Relaxed structures from a DFT study of interstitial H near the interface of amorphous HfO2 on amorphous SiO2

They can include metastable forms and reference structures, such as a clean host or a free molecule. Learned potentials proposed many of the starting structures, and made any amorphous part.

A periodic cell (HHf40O150Si35, charge +1), relaxed in HSE06:
226
Lattice="11 0 0 0 11 0 0 0 24.3671" pbc="T T T"
O 6.962 3.614 0.084
Si 7.966 2.348 0.213
Hf 7.968 7.298 0.226
Hf 3.411 10.908 0.151
O 1.155 3.31 0.567
Hf 4.257 7.704 0.781
O 7.006 1.242 0.966
O 9.274 2.786 1.105
O 0.962 8.489 1.101
O 1.669 0.35 1.181
Hf 10.524 4.58 1.181
O 6.174 8.047 1.155
O 9.053 8.672 1.426
Hf 7.276 10.094 1.467
O 8.67 5.832 1.586
O 3.583 9.413 1.748
Hf 10.944 10.437 1.696
O 9.068 0.161 1.777
O 4.055 0.955 1.819
Hf 2.361 2.212 2.016
O 0.632 5.813 2.269
O 3.441 6.77 2.375
O 4.122 3.43 2.515
Hf 5.653 1.978 2.722
O 5.851 10.823 2.931
O 0.067 1.126 2.991
O 7.363 3.012 3.005
Hf 9.207 1.86 3.108
Hf 1.552 7.628 3.11
O 9.789 4.077 3.238
O 0.107 9.261 3.239
O 1.373 3.356 3.343
Hf 7.888 4.953 3.324
O 7.486 9.106 3.261
Hf 9.262 8.251 3.432
Hf 3.747 10.469 3.449
Hf 4.019 5.186 3.66
O 5.986 5.529 3.667
O 2.546 1.032 3.822
O 8.193 0.532 4.285
Hf 0.383 4.959 4.302
O 10.882 7.077 4.335
O 2.762 8.765 4.308
O 8.326 6.672 4.407
O 2.181 5.967 4.508
O 5.318 1.707 4.625
Hf 6.655 10.057 4.847
Hf 1.111 1.91 4.963
O 9.986 2.286 5.146
O 4.668 10.166 5.182
O 3.88 3.915 5.274
O 9.192 9.074 5.324
O 7.656 4.43 5.476
O 4.44 6.308 5.54
O 6.119 8.154 5.458
O 0.278 0.137 5.725
O 1.28 3.847 5.763
Hf 6.517 6.215 5.78
O 10.188 5.283 5.999
Hf 9.187 0.312 6.055
Hf 4.073 8.381 6.091
Hf 9.811 7.274 6.195
Hf 4.427 2.237 6.333
Hf 2.736 5.149 6.546
O 2.415 1.647 6.587
Hf 9.127 3.593 6.601
O 7.271 10.671 6.657
O 8.363 1.824 7.114
O 8.059 6.8 7.084
O 0.446 8.018 7.092
O 2.744 9.716 7.305
Hf 0.783 10.054 7.289
O 3.129 7.015 7.411
O 4.866 0.579 7.5
O 5.905 2.901 7.573
O 5.044 8.748 7.849
O 9.761 10.332 7.765
O 3.419 3.695 7.896
O 10.986 3.068 7.98
O 1.252 5.489 8.005
O 5.843 5.787 8.013
Hf 6.743 0.996 8.201
Hf 1.814 2.253 8.479
O 8.792 4.248 8.496
O 0.854 0.489 8.704
Hf 1.664 7.393 8.761
Hf 4.009 10.343 8.904
Hf 7.801 6.054 8.964
Hf 5.102 4.015 9.22
Hf 10.827 4.639 9.243
O 9.803 6.499 9.242
Hf 4.886 7.381 9.303
O 3.314 1.282 9.473
O 0.424 8.945 9.52
O 6.07 10.456 9.545
O 8.416 1.153 9.612
O 3.171 8.486 9.621
Hf 10.049 10.852 9.736
O 6.911 7.618 9.773
O 3.807 5.786 9.906
O 5.957 2.223 10.017
O 6.848 4.653 10.166
O 1.383 3.537 10.263
Hf 7.972 2.946 10.536
O 1.078 6.268 10.474
O 9.056 9.281 10.624
O 9.845 3.709 10.886
Hf 10.418 7.702 10.866
O 3.978 3.643 10.988
Hf 7.036 9.365 10.954
O 10.793 0.918 11.167
O 3.868 10.587 11.237
O 5.101 8.347 11.257
Hf 4.177 1.667 11.367
Hf 2.602 5.077 11.448
O 8.978 6.641 11.838
Hf 0.275 2.628 11.903
O 7.334 10.913 12.094
Si 4.17 9.318 12.187
O 2.37 1.904 12.349
O 7.841 2.463 12.39
O 0.371 7.899 12.547
O 5.429 1.568 12.863
O 7.267 8.206 12.909
Si 6.997 1.208 12.984
O 1.015 4.37 12.982
O 3.477 5.904 13.022
O 2.937 8.719 13.04
Si 8.4 7.053 13.264
O 5.228 9.751 13.372
O 0.333 1.947 13.792
Si 1.854 1.453 13.856
O 1.986 10.884 14.015
O 7.707 5.866 14.101
Si 0.065 7.631 14.098
Si 6.187 8.673 14.087
O 9.457 7.795 14.245
O 9.658 4.218 14.355
Si 0.259 4.603 14.45
Si 4.334 6.065 14.377
O 5.375 7.325 14.364
Si 2.303 9.378 14.395
O 7.477 0.927 14.496
O 5.071 4.64 14.623
O 0.456 6.185 14.663
O 2.805 2.169 14.924
O 0.949 8.691 14.921
Si 8.386 4.84 15.162
O 7.099 9.376 15.215
O 3.357 9.328 15.62
Si 7.667 10.859 15.66
O 0.728 3.938 15.849
O 7.234 3.854 15.757
O 3.551 6.361 15.788
Si 5.62 3.938 15.981
O 9.189 10.931 16.225
O 4.966 2.486 16.277
Si 3.426 2.028 16.404
O 8.992 5.648 16.427
O 0.31 1.466 16.807
O 6.738 0.273 16.901
O 3.197 0.546 16.974
Si 0.912 2.964 17.12
Si 3.377 9.968 17.097
O 5.089 4.829 17.246
Si 4.338 6.271 17.21
Si 10.029 0.661 17.403
O 2.51 2.934 17.387
O 5.578 7.298 17.386
O 4.783 9.749 17.808
Si 8.979 5.745 18.027
O 2.353 9.183 18.079
Si 6.208 10.38 18.107
O 9.178 1.76 18.265
O 3.306 6.668 18.395
O 0.186 3.425 18.503
O 10.333 6.459 18.534
O 7.141 9.104 18.459
O 10.449 10.541 18.501
O 7.787 6.613 18.596
Si 6.563 7.599 18.628
O 8.744 4.295 18.682
Si 9.7 3.075 19.067
Si 2.651 7.97 19.116
O 6.138 0.325 19.384
O 1.308 7.525 19.825
Si 10.755 7.18 19.907
Si 10.032 10.178 20.016
O 5.878 7.365 20.078
O 9.984 8.582 20.192
O 3.588 8.523 20.357
O 8.61 10.802 20.441
Si 7.135 0.432 20.623
O 9.636 2.882 20.691
O 7.205 2 20.915
O 0.175 10.85 20.995
O 10.509 6.166 21.146
Si 4.685 7.588 21.126
O 3.928 6.224 21.545
Si 8.35 2.82 21.683
H 2.942 10.247 21.672
O 6.391 10.676 21.823
O 7.726 4.263 22.043
O 2.628 10.982 22.223
Si 0.973 0.221 22.316
O 5.306 8.359 22.444
O 0.923 1.787 22.737
O 2.482 4.142 22.706
O 5.097 4.224 22.72
Si 10.519 6.508 22.725
Si 3.779 5.173 22.789
O 0.863 7.424 22.975
Si 6.17 9.639 22.992
O 8.584 2.015 23.101
O 9.253 7.376 23.132
Si 6.604 4.577 23.183
Si 1.911 2.861 23.523
O 0.551 10.101 23.491
O 10.555 5.219 23.701
O 6.71 6.086 23.655
O 2.909 8.89 23.804
O 7.527 9.32 23.807
Si 1.308 8.635 23.9
O 3.748 6.072 24.117
O 3.114 1.984 24.167
O 5.3 10.332 24.177

A periodic cell (HHf40O150Si35, net moment 1 μB), relaxed in HSE06:
226
Lattice="11 0 0 0 11 0 0 0 24.3671" pbc="T T T"
O 6.982 3.622 0.05
Hf 3.267 10.938 0.096
Si 7.955 2.333 0.203
Hf 7.896 7.336 0.189
O 1.19 3.421 0.54
Hf 4.102 7.723 0.85
O 6.975 1.247 0.958
O 9.269 2.753 1.106
O 1.775 7.614 1.065
O 6.072 8.107 1.144
O 1.589 0.567 1.157
Hf 10.479 4.564 1.169
O 8.905 8.634 1.434
Hf 7.212 10.053 1.49
O 8.633 5.819 1.57
Hf 10.898 10.548 1.602
O 3.45 9.515 1.729
O 9.001 0.153 1.818
O 4.03 0.989 1.786
Hf 2.409 2.304 1.974
O 0.566 5.716 2.343
O 4.167 3.451 2.526
O 3.621 6.742 2.547
Hf 5.643 1.948 2.691
O 0.201 9.057 2.845
O 5.8 10.79 2.924
O 7.32 3.032 2.988
O 10.98 1.077 3.12
Hf 9.16 1.852 3.139
Hf 1.638 7.496 3.102
O 1.333 3.321 3.338
O 9.75 4.034 3.267
Hf 7.896 4.957 3.308
O 7.5 9.121 3.321
Hf 9.291 8.237 3.393
Hf 3.704 10.485 3.444
Hf 4.081 5.154 3.723
O 6.027 5.537 3.739
O 2.536 1.055 3.799
O 8.123 0.561 4.327
Hf 0.358 4.92 4.321
O 2.76 8.748 4.325
O 8.354 6.676 4.402
O 10.901 7.067 4.358
O 2.19 5.887 4.537
O 5.314 1.665 4.614
Hf 1.087 1.877 4.937
Hf 6.606 10.078 4.854
O 9.96 2.27 5.189
O 4.625 10.166 5.198
O 3.89 3.871 5.325
O 9.31 9.095 5.271
O 7.658 4.426 5.51
O 6.099 8.158 5.458
O 4.454 6.273 5.587
O 0.276 0.111 5.735
O 1.274 3.798 5.779
Hf 6.531 6.221 5.784
O 10.186 5.263 6.031
Hf 9.183 0.291 6.052
Hf 4.054 8.36 6.076
Hf 9.828 7.268 6.164
Hf 4.424 2.179 6.324
O 2.416 1.599 6.586
Hf 9.11 3.571 6.61
Hf 2.722 5.11 6.559
O 7.278 10.624 6.671
O 8.352 1.794 7.137
O 8.076 6.81 7.09
O 0.437 7.992 7.118
O 2.733 9.685 7.333
Hf 0.774 10.028 7.293
O 3.094 6.998 7.393
O 4.874 0.534 7.516
O 5.896 2.86 7.576
O 9.753 10.308 7.772
O 3.407 3.657 7.92
O 5.034 8.709 7.86
O 10.981 3.037 8.007
O 1.25 5.46 8.035
O 5.85 5.765 8.023
Hf 6.747 0.957 8.209
Hf 1.813 2.221 8.459
O 8.787 4.216 8.521
O 0.846 0.46 8.711
Hf 1.665 7.372 8.768
Hf 4.004 10.306 8.909
Hf 7.803 6.028 8.952
Hf 5.104 3.985 9.207
Hf 10.824 4.608 9.258
O 9.79 6.459 9.299
Hf 4.898 7.353 9.315
O 3.305 1.244 9.475
O 0.422 8.921 9.537
O 8.417 1.122 9.628
O 3.178 8.446 9.643
O 6.076 10.415 9.561
Hf 10.05 10.822 9.739
O 6.922 7.579 9.801
O 3.806 5.756 9.887
O 5.958 2.19 10.019
O 6.845 4.628 10.169
O 1.385 3.511 10.271
Hf 7.974 2.926 10.531
O 1.084 6.258 10.501
O 9.055 9.25 10.63
O 9.847 3.675 10.902
Hf 10.427 7.683 10.889
O 3.986 3.612 10.978
Hf 7.043 9.338 10.968
O 10.795 0.879 11.18
O 3.872 10.556 11.24
O 5.114 8.315 11.278
Hf 4.187 1.64 11.351
Hf 2.602 5.044 11.425
Hf 0.283 2.592 11.896
O 9.026 6.635 11.931
O 7.345 10.891 12.105
Si 4.18 9.294 12.193
O 2.38 1.871 12.341
O 7.83 2.45 12.389
O 0.371 7.979 12.565
O 5.427 1.54 12.864
Si 6.997 1.19 12.982
O 1.032 4.345 12.96
O 3.495 5.887 12.982
O 7.286 8.206 12.951
O 2.956 8.697 13.059
Si 8.433 7.079 13.336
O 5.236 9.744 13.376
O 0.347 1.921 13.79
Si 1.87 1.438 13.851
O 2.009 10.871 14.037
Si 0.082 7.661 14.108
Si 6.184 8.671 14.108
O 7.746 5.906 14.2
O 9.661 4.186 14.295
Si 4.335 6.052 14.342
O 9.481 7.852 14.306
Si 0.257 4.598 14.406
O 5.37 7.317 14.36
Si 2.341 9.366 14.414
O 7.481 0.921 14.499
O 5.09 4.636 14.598
O 0.439 6.182 14.601
O 2.816 2.183 14.905
O 1.002 8.666 14.962
Si 8.428 4.799 15.171
O 7.075 9.385 15.25
O 3.413 9.338 15.626
O 3.503 6.33 15.726
Si 7.644 10.873 15.684
O 7.241 3.849 15.763
O 0.735 3.95 15.809
Si 5.624 3.956 15.972
O 4.95 2.517 16.295
O 9.158 10.948 16.277
Si 3.41 2.047 16.396
O 9.148 5.49 16.441
O 0.28 1.504 16.804
O 6.695 0.32 16.901
O 3.145 0.563 16.949
Si 0.894 3 17.096
Si 3.362 9.989 17.102
O 5.101 4.886 17.212
Si 4.274 6.288 17.159
O 5.432 7.405 17.328
Si 10.006 0.71 17.43
O 2.491 2.958 17.372
O 4.738 9.843 17.876
Si 8.975 5.761 18.014
O 2.319 9.164 18.028
Si 6.188 10.433 18.125
O 9.156 1.838 18.256
O 3.214 6.624 18.334
O 7.677 6.611 18.289
O 7.115 9.133 18.393
O 0.166 3.495 18.466
Si 6.508 7.636 18.512
O 10.247 6.58 18.551
O 10.458 10.631 18.553
O 8.739 4.377 18.803
Si 9.701 3.132 19.081
Si 2.617 7.949 19.071
O 6.142 0.355 19.415
O 1.288 7.526 19.817
Si 10.725 7.241 19.937
O 5.911 7.36 19.987
Si 10.04 10.261 20.075
O 3.606 8.514 20.246
O 10.011 8.665 20.241
O 8.586 10.835 20.443
Si 7.142 0.515 20.646
O 9.716 2.879 20.698
O 7.268 2.095 20.843
Si 4.733 7.654 21.045
O 10.439 6.198 21.137
O 0.123 10.947 21.099
Si 1.34 0.958 21.436
O 4.011 6.298 21.524
Si 8.415 2.842 21.683
H 2.697 10.186 21.889
O 6.41 10.877 21.907
O 7.823 4.294 22.042
O 2.519 0.058 22.272
O 5.356 8.494 22.289
O 1.033 2.146 22.502
O 5.164 4.238 22.627
O 2.561 4.317 22.706
Si 10.502 6.507 22.73
Si 3.899 5.254 22.762
O 0.894 7.328 22.941
Si 6.111 9.754 22.987
O 8.584 2.006 23.089
Si 6.655 4.584 23.14
O 9.254 7.391 23.166
Si 1.978 3.038 23.496
O 6.716 6.096 23.588
O 10.493 5.197 23.689
O 2.907 8.941 23.693
O 7.45 9.363 23.808
O 3.124 2.085 24.132
O 3.922 6.098 24.118
Si 1.401 8.37 24.052
O 5.186 10.413 24.136
O 0.384 9.585 24.278

A periodic cell (HHf40O150Si35, net moment 1 μB), relaxed in HSE06:
226
Lattice="11 0 0 0 11 0 0 0 24.3671" pbc="T T T"
O 6.961 3.791 0.008
Si 7.857 2.445 0.158
Hf 7.958 7.396 0.15
Hf 3.332 10.856 0.156
O 1.063 3.345 0.607
O 6.851 1.375 0.889
Hf 4.209 7.652 0.934
O 9.161 2.865 1.066
O 1.853 7.524 1.102
O 6.175 8.074 1.139
O 1.617 0.049 1.179
Hf 10.46 4.597 1.177
O 9.025 8.817 1.306
Hf 10.652 10.482 1.295
Hf 7.134 10.115 1.428
O 8.677 5.993 1.643
O 8.839 0.233 1.831
O 3.633 9.434 1.788
O 3.882 0.994 1.892
Hf 1.985 1.95 2.013
O 0.622 5.671 2.356
O 0.002 1.245 2.536
O 4.266 3.527 2.554
O 3.671 6.757 2.626
Hf 5.574 2.019 2.675
O 0.174 9.021 2.696
O 5.812 10.83 2.905
O 7.331 3.028 3.018
Hf 9.147 1.893 3.069
Hf 1.64 7.524 3.136
O 9.763 4.059 3.24
O 7.521 9.109 3.221
Hf 7.905 4.978 3.338
Hf 9.317 8.223 3.3
O 1.37 3.246 3.458
Hf 3.697 10.469 3.48
Hf 4.099 5.127 3.738
O 6.049 5.554 3.777
O 2.353 0.893 3.868
O 8.177 0.567 4.313
Hf 0.404 4.903 4.323
O 10.911 7.075 4.321
O 8.373 6.689 4.421
O 2.743 8.757 4.371
O 5.245 1.673 4.608
O 2.204 5.893 4.572
Hf 6.663 10.063 4.789
Hf 1.164 1.933 5.105
O 10.043 2.256 5.115
O 9.32 9.098 5.191
O 4.683 10.148 5.185
O 3.921 3.892 5.383
O 6.147 8.163 5.45
O 7.697 4.426 5.502
O 4.481 6.298 5.634
O 0.302 0.115 5.717
Hf 6.553 6.236 5.795
O 1.31 3.845 5.86
Hf 9.215 0.28 6.022
O 10.211 5.273 6.006
Hf 9.829 7.283 6.119
Hf 4.096 8.368 6.093
Hf 4.483 2.205 6.361
O 2.477 1.618 6.65
Hf 9.154 3.571 6.59
Hf 2.766 5.141 6.597
O 7.301 10.628 6.633
O 8.41 1.789 7.107
O 8.107 6.819 7.098
O 0.447 7.997 7.104
O 2.764 9.699 7.339
Hf 0.804 10.026 7.275
O 3.132 7.018 7.444
O 4.909 0.538 7.529
O 5.961 2.857 7.607
O 9.778 10.294 7.753
O 5.069 8.719 7.868
O 0.016 3.028 8.006
O 3.445 3.67 7.967
O 5.873 5.762 8.048
O 1.27 5.478 8.06
Hf 6.798 0.933 8.19
Hf 1.849 2.234 8.53
O 8.826 4.236 8.473
O 0.874 0.46 8.695
Hf 1.672 7.389 8.782
Hf 4.037 10.31 8.92
Hf 7.826 6.027 8.957
Hf 5.135 3.985 9.243
Hf 10.836 4.611 9.25
O 9.81 6.456 9.32
Hf 4.912 7.354 9.319
O 3.334 1.241 9.5
O 0.429 8.932 9.546
O 8.436 1.114 9.618
O 6.117 10.414 9.559
O 3.195 8.461 9.655
Hf 10.084 10.811 9.723
O 6.939 7.577 9.806
O 3.843 5.758 9.926
O 5.97 2.186 10.059
O 6.896 4.612 10.179
O 1.397 3.52 10.284
O 1.109 6.273 10.516
Hf 7.981 2.893 10.562
O 9.075 9.261 10.642
O 9.849 3.675 10.892
Hf 10.432 7.681 10.902
O 3.997 3.614 11.003
Hf 7.063 9.334 10.975
O 10.812 0.897 11.152
O 3.911 10.563 11.248
O 5.133 8.316 11.28
Hf 4.209 1.644 11.381
Hf 2.617 5.056 11.442
Hf 0.283 2.602 11.905
O 9.013 6.642 11.921
O 7.336 10.879 12.134
Si 4.192 9.288 12.193
O 2.378 1.873 12.34
O 7.855 2.421 12.422
O 0.366 7.941 12.585
O 5.436 1.547 12.901
Si 7 1.175 13.021
O 1.026 4.346 12.978
O 3.499 5.888 13.004
O 7.278 8.201 12.966
O 2.941 8.693 13.021
Si 8.418 7.064 13.333
O 5.225 9.727 13.398
Si 1.863 1.429 13.845
O 0.339 1.916 13.79
O 1.984 10.859 14.005
Si 0.07 7.635 14.128
Si 6.179 8.66 14.129
O 7.726 5.875 14.169
O 9.656 4.18 14.321
O 9.468 7.818 14.315
Si 0.255 4.584 14.431
Si 4.335 6.041 14.368
O 5.373 7.304 14.394
Si 2.319 9.355 14.378
O 7.46 0.903 14.543
O 5.084 4.621 14.616
O 0.44 6.167 14.642
O 2.815 2.164 14.9
O 0.988 8.662 14.955
Si 8.412 4.801 15.175
O 7.07 9.368 15.275
O 3.401 9.323 15.575
O 3.491 6.309 15.743
Si 7.663 10.845 15.715
O 7.235 3.848 15.782
O 0.731 3.921 15.826
Si 5.615 3.931 15.986
O 9.198 10.922 16.247
O 4.961 2.476 16.283
Si 3.415 2.02 16.388
O 9.105 5.546 16.428
O 0.308 1.466 16.822
O 3.134 0.538 16.929
O 6.779 0.272 16.986
Si 0.909 2.968 17.111
Si 3.352 9.962 17.054
O 5.06 4.835 17.23
Si 4.232 6.239 17.189
Si 10.015 0.684 17.426
O 2.509 2.937 17.37
O 5.392 7.345 17.396
O 4.746 9.8 17.779
Si 8.955 5.766 18.011
O 2.314 9.135 17.977
O 9.163 1.826 18.226
Si 6.163 10.383 18.158
O 3.142 6.576 18.34
O 7.647 6.574 18.353
O 0.184 3.466 18.479
O 10.218 6.601 18.549
O 7.043 9.073 18.516
Si 6.454 7.565 18.594
O 10.403 10.599 18.564
O 8.755 4.357 18.754
Si 2.586 7.94 19.045
Si 9.706 3.112 19.063
O 6.008 0.315 19.438
O 1.241 7.597 19.807
Si 10.687 7.275 19.931
O 5.843 7.223 20.051
Si 9.941 10.272 20.083
O 3.596 8.495 20.2
O 9.94 8.673 20.269
O 8.466 10.829 20.407
Si 7.041 0.543 20.632
O 9.656 2.878 20.677
O 7.191 2.128 20.767
O 10.99 0.023 21.079
O 10.453 6.218 21.134
Si 4.662 7.633 21.072
Si 8.327 2.887 21.616
O 3.861 6.346 21.626
O 7.769 4.359 21.938
O 6.336 10.961 21.943
H 2.279 10.186 22.008
O 5.322 8.542 22.249
Si 0.519 0.563 22.499
O 0.842 2.158 22.574
O 5.152 4.31 22.571
O 2.103 10.934 22.589
Si 10.549 6.523 22.72
O 2.533 4.241 22.817
Si 3.839 5.235 22.819
O 0.988 7.295 22.922
O 8.46 2.089 23.041
Si 6.117 9.761 22.959
Si 6.642 4.699 23.06
O 9.38 7.491 23.18
O 6.777 6.224 23.461
Si 1.856 2.974 23.555
O 10.643 0.031 23.717
O 10.495 5.231 23.691
O 7.475 9.361 23.73
O 3.015 8.86 23.751
Si 1.528 8.255 24.088
O 2.914 1.934 24.215
O 3.949 6.031 24.198
O 5.284 10.375 24.216

A periodic cell (HHf40O150Si35, charge -1), relaxed in HSE06:
226
Lattice="11 0 0 0 11 0 0 0 24.3671" pbc="T T T"
O 7.026 3.696 0.046
Hf 8.025 7.342 0.147
Si 7.972 2.379 0.182
O 0.768 8.767 0.239
Hf 3.144 10.743 0.16
O 1.16 3.408 0.63
O 7.01 1.254 0.921
Hf 4.311 7.643 0.881
O 9.268 2.796 1.101
Hf 10.785 10.26 1.085
Hf 10.519 4.593 1.185
O 6.235 8.026 1.224
O 1.534 0.261 1.336
O 9.031 8.736 1.353
Hf 7.282 10.087 1.48
O 8.647 5.877 1.56
O 9.091 0.158 1.909
O 3.953 0.86 1.874
O 3.273 9.208 1.895
Hf 2.233 2.129 2.05
O 0.598 5.918 2.269
O 4.231 3.367 2.495
O 3.449 6.675 2.455
Hf 5.652 1.929 2.673
O 0.227 9.062 2.82
O 5.825 10.763 2.9
O 0.229 1.68 3.008
O 7.381 3 2.981
Hf 9.262 1.88 3.076
O 9.818 4.141 3.237
Hf 1.689 7.658 3.186
Hf 7.868 4.966 3.26
O 7.584 9.151 3.285
O 1.735 3.621 3.414
Hf 9.381 8.28 3.37
Hf 3.68 10.463 3.461
Hf 3.944 5.03 3.649
O 5.951 5.482 3.671
O 2.558 1.037 3.937
O 8.193 0.582 4.321
Hf 0.41 5.045 4.294
O 8.353 6.688 4.347
O 10.942 7.142 4.405
O 2.706 8.788 4.503
O 5.369 1.673 4.62
O 2.206 6.02 4.606
Hf 6.665 10.103 4.815
Hf 1.117 2.031 4.955
O 9.974 2.322 5.196
O 4.671 10.164 5.17
O 9.326 9.107 5.266
O 3.902 3.903 5.354
O 6.148 8.188 5.438
O 7.648 4.442 5.453
O 0.286 0.2 5.645
O 4.472 6.316 5.599
Hf 6.524 6.24 5.69
O 1.259 3.906 5.811
O 10.183 5.316 5.998
Hf 9.196 0.373 6.051
Hf 4.11 8.379 6.118
Hf 9.817 7.315 6.183
Hf 4.449 2.184 6.311
O 2.432 1.653 6.61
Hf 9.104 3.634 6.56
Hf 2.752 5.169 6.586
O 7.301 10.666 6.658
O 8.362 1.852 7.148
O 8.053 6.796 7.066
O 0.44 8.058 7.136
Hf 0.827 10.098 7.166
O 2.767 9.701 7.35
O 4.885 0.547 7.522
O 3.154 7.025 7.472
O 5.898 2.871 7.586
O 9.819 10.33 7.73
O 5.075 8.741 7.887
O 0.026 3.054 8.022
O 3.409 3.699 7.954
O 1.242 5.532 8.035
O 5.829 5.761 8.078
Hf 6.767 0.972 8.209
Hf 1.839 2.241 8.483
O 8.826 4.258 8.476
O 0.901 0.445 8.655
Hf 1.657 7.435 8.783
Hf 7.791 6.023 8.939
Hf 4.019 10.327 8.932
Hf 5.116 3.994 9.224
Hf 10.833 4.634 9.246
O 9.775 6.482 9.316
Hf 4.897 7.36 9.321
O 3.329 1.258 9.502
O 8.432 1.096 9.63
O 0.413 8.941 9.614
O 6.096 10.434 9.579
O 3.187 8.482 9.668
Hf 10.115 10.777 9.705
O 6.927 7.579 9.814
O 3.821 5.77 9.934
O 5.972 2.188 10.038
O 6.89 4.598 10.172
O 1.398 3.545 10.286
O 1.085 6.284 10.505
Hf 7.987 2.882 10.562
O 9.058 9.257 10.643
O 9.847 3.677 10.89
Hf 10.414 7.672 10.922
O 3.997 3.619 11
Hf 7.053 9.344 10.976
O 10.844 0.905 11.104
O 5.129 8.322 11.294
O 3.897 10.569 11.266
Hf 4.204 1.651 11.375
Hf 2.606 5.058 11.425
Hf 0.289 2.603 11.884
O 9.014 6.635 11.978
Si 4.188 9.294 12.206
O 7.337 10.862 12.17
O 2.383 1.868 12.343
O 7.858 2.403 12.425
O 0.366 7.95 12.6
O 5.437 1.55 12.895
Si 6.996 1.168 13.04
O 1.023 4.342 12.971
O 3.505 5.883 12.986
O 7.278 8.204 13
O 2.949 8.686 13.044
Si 8.425 7.081 13.384
O 5.218 9.732 13.415
Si 1.855 1.415 13.84
O 0.332 1.898 13.768
O 1.977 10.845 14.014
Si 0.077 7.639 14.142
Si 6.17 8.665 14.15
O 9.648 4.163 14.294
O 7.749 5.906 14.254
O 9.48 7.852 14.349
Si 0.245 4.574 14.417
Si 4.335 6.032 14.35
O 5.363 7.303 14.406
Si 2.336 9.349 14.404
O 7.424 0.906 14.579
O 5.095 4.614 14.598
O 0.419 6.156 14.636
O 2.803 2.145 14.904
O 1.015 8.639 14.982
Si 8.434 4.777 15.199
O 7.044 9.378 15.308
O 3.422 9.332 15.6
O 3.462 6.278 15.71
O 7.234 3.837 15.787
O 0.729 3.896 15.8
Si 7.646 10.851 15.756
Si 5.612 3.922 15.973
O 4.945 2.472 16.28
O 9.188 10.931 16.272
Si 3.398 2.007 16.395
O 9.202 5.426 16.463
O 3.104 0.528 16.944
O 0.292 1.462 16.851
O 6.796 0.264 17.057
Si 0.893 2.969 17.107
Si 3.357 9.954 17.09
O 5.056 4.839 17.206
Si 4.178 6.21 17.168
O 2.494 2.936 17.368
O 5.268 7.378 17.417
Si 9.999 0.683 17.467
O 4.742 9.857 17.838
Si 8.926 5.745 18.016
O 2.336 9.079 17.986
O 7.545 6.502 18.111
O 9.152 1.845 18.246
Si 6.185 10.359 18.225
O 3.063 6.477 18.303
O 0.16 3.507 18.454
Si 6.417 7.511 18.548
O 7.032 9.009 18.512
O 10.098 6.663 18.609
O 10.369 10.601 18.61
O 8.731 4.375 18.831
Si 2.584 7.859 19.038
Si 9.704 3.128 19.082
O 6.073 0.228 19.55
O 1.237 7.511 19.788
O 5.9 7.106 20.026
Si 10.676 7.263 19.988
O 3.653 8.357 20.154
Si 10.01 10.29 20.169
O 10.005 8.685 20.359
O 8.518 10.792 20.539
Si 7.091 0.506 20.749
O 9.709 2.874 20.689
O 7.252 2.096 20.806
O 0.094 0.065 21.082
Si 4.736 7.565 21.06
O 10.459 6.169 21.157
Si 8.396 2.859 21.646
O 3.957 6.311 21.706
O 7.822 4.323 21.971
H 1.243 8.827 22.032
O 6.362 0.003 22.086
O 5.438 8.522 22.169
Si 0.647 0.539 22.541
O 0.939 2.161 22.582
O 5.225 4.244 22.613
O 2.632 4.198 22.832
Si 10.597 6.269 22.774
Si 3.926 5.183 22.884
O 2.093 10.872 22.865
Si 6.085 9.738 23.019
O 8.54 2.051 23.058
Si 6.708 4.632 23.109
O 1.141 6.668 23.147
O 9.538 7.364 23.274
Si 1.564 8.234 23.321
O 6.818 6.168 23.493
Si 1.935 2.949 23.581
O 10.294 4.934 23.632
O 10.585 0.122 23.672
O 3.121 8.505 23.773
O 7.46 9.34 23.794
O 2.996 1.953 24.311
O 4.071 5.928 24.296
O 5.137 10.19 24.261
